Relaxed structures: GaAs/In0.25Al0.4375Ga0.3125As0.0625P0.9375 on GaAs(001)

Each layer is strained to the substrate's lattice, and an alloy is one quasirandom cell.

Bulk In0.25Al0.4375Ga0.3125As0.0625P0.9375, strained in its (001) plane (7 Al, 1 As, 5 Ga, 4 In and 15 P atoms), relaxed in r2SCAN+rVV10:
32
Lattice="7.9917 0 0 0 7.9917 0 0 0 10.9786" pbc="T T T"
Ga 0.059 3.986 0.612
Al 3.941 3.983 0.627
In 0.023 0.018 0.662
Al 3.979 0.016 0.667
As 5.987 3.9 1.945
P 5.887 0.101 2.032
P 2.014 3.994 2.031
P 2.114 7.989 2.121
Al 2.043 2.011 3.405
Al 5.947 1.979 3.442
Al 2.051 5.976 3.408
In 5.942 6.012 3.439
P 0.006 1.989 4.637
P 0.108 5.996 4.721
P 3.986 2.006 4.841
P 3.89 5.988 4.923
In 0.021 0.017 6.212
Al 3.973 0.013 6.222
In 0.015 3.974 6.2
Ga 3.981 3.985 6.212
P 2.103 3.985 7.635
P 5.89 3.996 7.607
P 5.901 7.991 7.631
P 2.093 0.009 7.659
Al 2.039 2.006 8.935
Ga 5.94 2.013 8.94
Ga 2.045 5.983 8.939
Ga 5.945 5.978 8.945
P 0.011 2.087 10.171
P 0.007 5.912 10.199
P 3.971 1.991 10.306
P 3.988 6.001 10.332

A superlattice of the two layers (12 Al, 26 As, 30 Ga, 6 In and 22 P atoms), relaxed in r2SCAN:
96
Lattice="7.9917 0 0 0 7.9917 0 0 0 33.4214" pbc="T T T"
Ga 0.032 0.016 0.692
Ga 3.962 0.017 0.691
Ga 0.022 3.978 0.686
Ga 3.974 3.977 0.714
As 1.997 0.02 2.138
As 5.993 0.001 2.071
As 1.991 3.974 2.134
As 6 3.993 2.085
Ga 5.996 1.994 3.498
Ga 1.996 5.992 3.518
Ga 5.995 5.996 3.493
Ga 1.995 1.999 3.553
As 4.008 1.998 4.933
As 7.978 1.996 4.936
As 4.002 5.992 4.92
As 7.985 5.994 4.923
Ga 4.001 3.997 6.34
Ga 7.986 3.998 6.342
Ga 4 7.989 6.338
Ga 7.987 7.988 6.339
As 1.996 7.991 7.747
As 1.998 3.996 7.752
As 5.993 3.997 7.758
As 5.995 7.99 7.754
Ga 1.996 1.995 9.167
Ga 5.995 1.995 9.166
Ga 1.996 5.996 9.166
Ga 5.995 5.996 9.165
As 3.998 1.99 10.577
As 7.99 1.997 10.586
As 4 6.003 10.572
As 7.988 5.994 10.581
Ga 4 4 11.967
Ga 7.989 3.999 12
Ga 4.003 7.989 12.004
Ga 7.985 7.988 12
As 2.016 4.007 13.382
As 5.977 3.999 13.401
As 1.995 7.982 13.4
As 5.998 7.989 13.436
Ga 2.011 2.004 14.776
Ga 5.979 2.015 14.835
Ga 2.013 5.988 14.82
Ga 5.98 5.977 14.844
As 3.963 1.99 16.236
As 0.03 2.078 16.179
As 0.013 5.917 16.219
As 3.984 6.007 16.278
Al 3.932 3.981 17.65
In 0.032 0.02 17.745
Al 3.974 0.023 17.697
Ga 0.074 3.98 17.69
As 5.975 3.891 18.983
P 5.875 0.106 19.078
P 2.031 3.993 19.091
P 2.131 0 19.18
Al 2.052 2.011 20.463
Al 5.941 1.978 20.492
Al 2.059 5.977 20.463
In 5.934 6.007 20.477
P 0.006 1.991 21.681
P 0.104 5.997 21.76
P 3.989 2.006 21.896
P 3.894 5.989 21.975
In 0.015 3.977 23.247
In 0.021 0.017 23.257
Al 3.976 0.013 23.27
Ga 3.983 3.986 23.26
P 2.097 0.01 24.702
P 5.899 0 24.677
P 2.106 3.986 24.681
P 5.888 3.996 24.655
Al 2.045 2.007 25.979
Ga 5.934 2.013 25.987
Ga 2.051 5.985 25.984
Ga 5.939 5.979 25.99
P 0.011 2.086 27.197
P 0.007 5.913 27.227
P 3.97 1.991 27.365
P 3.988 6.003 27.391
Ga 0.056 3.986 28.607
In 0.019 0.018 28.661
Al 3.977 0.017 28.711
Al 3.939 3.984 28.669
As 6.008 3.9 29.964
P 1.985 3.995 30.045
P 5.906 0.099 30.056
P 2.085 7.989 30.141
Al 2.006 2.013 31.415
Al 2.006 5.975 31.421
Al 5.987 1.978 31.458
In 5.984 6.008 31.46
P 0.013 1.992 32.749
P 3.983 2.013 32.768
P 0.109 5.996 32.836
P 3.885 5.978 32.857
